Monoclinic PdAu2In6 from first principles

PdAu2In6 was modelled from PdAu2In6 (Immm; itself a constructed crystal) by rearranging the Pd and Au atoms into a pattern of space group C2/c.

We optimised the atoms and lattice with plane-wave r2SCAN in VASP, keeping the symmetry. For comparison we relaxed it with PBEsol (GPAW) and the machine-learned potential PET-OMat-S.

Computing times, on virtual CPUs of a shared AMD EPYC server
Method | k-points | One run
r2SCAN (VASP) | 5×5×4 | not given
r2SCAN (GPAW) | 5×5×4 | 56 min on 8 CPUs
PBEsol (GPAW) | 5×5×4 | 6.3 min on 8 CPUs
PET-OMat-S | n/a | under 1 s on 1 CPU
One run is the wall time to compute the 18-atom cell from scratch, at fixed geometry with those k-points, plus any analysis of its bands, orbitals and charges, which differs between methods.

The density of states is a broadened average over interpolated bands, and can be 20% or more from the value at the Fermi level itself. The k-mesh alone can make changes of about 3% in the density of states, so its trend here is hardly resolved.

{"space_group": "C2/c (No. 15)", "abc_angstrom": [7.98, 13.787, 7.988], "angles": [90, 109.53, 90], "sites": [["Pd", "4e", 0, 0.0831, 0.75], ["Au", "4e", 0, 0.5837, 0.25], ["In", "8f", 0.1192, 0.0805, 0.1202], ["In", "8f", 0.1332, 0.4177, 0.126], ["In", "8f", 0.1227, 0.2468, 0.6261], ["Au", "4e", 0, 0.2509, 0.25]]}

At 0 K, PET-OMat-S finds no imaginary vibration at the zone centre.

Method | Formation energy (eV/atom) | Volume per atom (Å³) | Bulk modulus (GPa) | Density of states within 0.4 eV of E_F (states/eV per atom)
r2SCAN | −0.374 | 23.01 | n/a | 0.33
PBEsol | −0.326 | 22.43 | n/a | 0.34
PET-OMat-S | −0.322 | 24.00 | 59 | n/a

It has no band gap in r2SCAN.